Relaxed structures from a DFT study of V on Rh's site at the coherent twin boundary on (111) in Rh (Fm-3m)

They can include metastable forms and reference structures, such as a clean host or a free molecule. Learned potentials proposed many of the starting structures, and made any amorphous part.

A guest at one site (Rh191V), relaxed in r2SCAN:
192
Lattice="8.0634 -4.6554 0 0 9.3109 0 0 0 35.1183" pbc="T T T"
Rh 6.738 -2.361 -0.002
Rh 4.032 -2.328 -0.002
V 0 0 -0.002
Rh 2.65 0 -0.002
Rh 5.376 0 -0.002
Rh 1.325 2.295 -0.002
Rh 4.032 2.328 -0.002
Rh 6.738 2.361 -0.002
Rh 0 4.655 -0.002
Rh 2.688 4.655 -0.002
Rh 5.414 4.655 -0.002
Rh 1.325 7.016 -0.002
Rh 5.374 -3.103 2.189
Rh 1.327 -0.766 2.166
Rh 4.029 -0.778 2.189
Rh 6.722 -0.777 2.189
Rh 0 1.532 2.166
Rh 2.689 1.553 2.189
Rh 5.375 1.555 2.189
Rh 1.341 3.878 2.189
Rh 4.034 3.878 2.189
Rh 6.737 3.889 2.166
Rh 0 6.206 2.189
Rh 2.688 6.21 2.189
Rh 6.722 -3.881 4.382
Rh 2.697 -1.557 4.403
Rh 5.38 -1.554 4.386
Rh 1.341 0.774 4.382
Rh 4.028 0.773 4.386
Rh 6.719 0.78 4.386
Rh 0 3.114 4.403
Rh 2.684 3.102 4.386
Rh 5.367 3.099 4.403
Rh 1.344 5.436 4.386
Rh 4.035 5.429 4.386
Rh 0 7.762 4.382
Rh 4.033 -2.329 6.576
Rh 6.72 -2.329 6.577
Rh 0 0 6.569
Rh 2.687 0 6.577
Rh 5.376 0 6.575
Rh 1.344 2.327 6.577
Rh 4.03 2.327 6.576
Rh 6.72 2.328 6.577
Rh 0 4.657 6.576
Rh 2.688 4.655 6.575
Rh 5.376 4.656 6.577
Rh 1.343 6.984 6.577
Rh 5.375 -3.103 8.773
Rh 1.343 -0.775 8.775
Rh 4.031 -0.776 8.778
Rh 6.72 -0.777 8.778
Rh 0 1.551 8.775
Rh 2.689 1.552 8.773
Rh 5.376 1.552 8.778
Rh 1.344 3.879 8.778
Rh 4.033 3.88 8.778
Rh 6.72 3.88 8.775
Rh 0 6.206 8.773
Rh 2.687 6.208 8.778
Rh 4.031 -2.327 10.977
Rh 6.719 -2.328 10.977
Rh 0 0 10.976
Rh 2.688 0 10.977
Rh 5.376 0 10.976
Rh 1.344 2.328 10.977
Rh 4.032 2.328 10.977
Rh 6.72 2.328 10.977
Rh 0 4.655 10.977
Rh 2.688 4.655 10.976
Rh 5.376 4.655 10.977
Rh 1.344 6.983 10.977
Rh 6.72 -3.88 13.164
Rh 2.688 -1.552 13.165
Rh 5.375 -1.552 13.164
Rh 1.344 0.776 13.164
Rh 4.032 0.776 13.164
Rh 6.72 0.776 13.164
Rh 0 3.104 13.165
Rh 2.688 3.104 13.164
Rh 5.376 3.104 13.165
Rh 1.344 5.431 13.164
Rh 4.032 5.431 13.164
Rh 0 7.759 13.164
Rh 5.376 -3.104 15.361
Rh 1.344 -0.776 15.361
Rh 4.032 -0.776 15.361
Rh 6.72 -0.776 15.361
Rh 0 1.552 15.361
Rh 2.688 1.552 15.361
Rh 5.375 1.552 15.361
Rh 1.344 3.88 15.361
Rh 4.032 3.879 15.361
Rh 6.72 3.88 15.361
Rh 0 6.208 15.361
Rh 2.688 6.207 15.361
Rh 4.032 -2.328 17.557
Rh 6.72 -2.328 17.557
Rh 0 0 17.557
Rh 2.688 0 17.557
Rh 5.376 0 17.557
Rh 1.344 2.328 17.557
Rh 4.032 2.328 17.557
Rh 6.72 2.328 17.557
Rh 0 4.655 17.557
Rh 2.688 4.655 17.557
Rh 5.376 4.655 17.557
Rh 1.344 6.983 17.557
Rh 6.72 -3.88 19.753
Rh 2.688 -1.552 19.753
Rh 5.375 -1.552 19.753
Rh 1.344 0.776 19.753
Rh 4.032 0.776 19.753
Rh 6.72 0.776 19.753
Rh 0 3.103 19.753
Rh 2.688 3.104 19.753
Rh 5.376 3.104 19.753
Rh 1.344 5.431 19.753
Rh 4.032 5.432 19.753
Rh 0 7.759 19.753
Rh 5.376 -3.104 21.949
Rh 1.344 -0.776 21.95
Rh 4.032 -0.776 21.95
Rh 6.72 -0.776 21.95
Rh 0 1.552 21.95
Rh 2.688 1.552 21.949
Rh 5.375 1.552 21.95
Rh 1.344 3.88 21.95
Rh 4.032 3.879 21.95
Rh 6.72 3.88 21.95
Rh 0 6.207 21.949
Rh 2.688 6.207 21.95
Rh 4.032 -2.328 24.137
Rh 6.72 -2.328 24.137
Rh 0 0 24.138
Rh 2.688 0 24.137
Rh 5.376 0 24.138
Rh 1.344 2.328 24.137
Rh 4.031 2.327 24.137
Rh 6.719 2.328 24.137
Rh 0 4.656 24.137
Rh 2.688 4.655 24.138
Rh 5.376 4.655 24.137
Rh 1.344 6.983 24.137
Rh 6.72 -3.88 26.339
Rh 2.689 -1.552 26.341
Rh 5.376 -1.552 26.336
Rh 1.343 0.775 26.339
Rh 4.031 0.776 26.336
Rh 6.72 0.777 26.336
Rh 0 3.105 26.341
Rh 2.687 3.103 26.336
Rh 5.375 3.103 26.341
Rh 1.344 5.432 26.336
Rh 4.033 5.431 26.336
Rh 0 7.76 26.339
Rh 4.03 -2.327 28.537
Rh 6.72 -2.328 28.537
Rh 0 0 28.545
Rh 2.687 0 28.537
Rh 5.376 0 28.538
Rh 1.343 2.327 28.537
Rh 4.033 2.329 28.537
Rh 6.72 2.329 28.537
Rh 0 4.654 28.537
Rh 2.688 4.655 28.538
Rh 5.376 4.655 28.537
Rh 1.344 6.984 28.537
Rh 5.367 -3.099 30.71
Rh 1.341 -0.774 30.732
Rh 4.028 -0.773 30.728
Rh 6.719 -0.78 30.728
Rh 0 1.549 30.732
Rh 2.697 1.557 30.71
Rh 5.38 1.554 30.728
Rh 1.344 3.875 30.728
Rh 4.035 3.882 30.728
Rh 6.722 3.881 30.732
Rh 0 6.197 30.71
Rh 2.684 6.209 30.728
Rh 6.737 -3.889 32.948
Rh 2.689 -1.553 32.925
Rh 5.375 -1.555 32.925
Rh 1.327 0.766 32.948
Rh 4.029 0.778 32.925
Rh 6.722 0.777 32.925
Rh 0 3.105 32.925
Rh 2.688 3.101 32.925
Rh 5.374 3.103 32.925
Rh 1.341 5.432 32.925
Rh 4.034 5.433 32.925
Rh 0 7.779 32.948
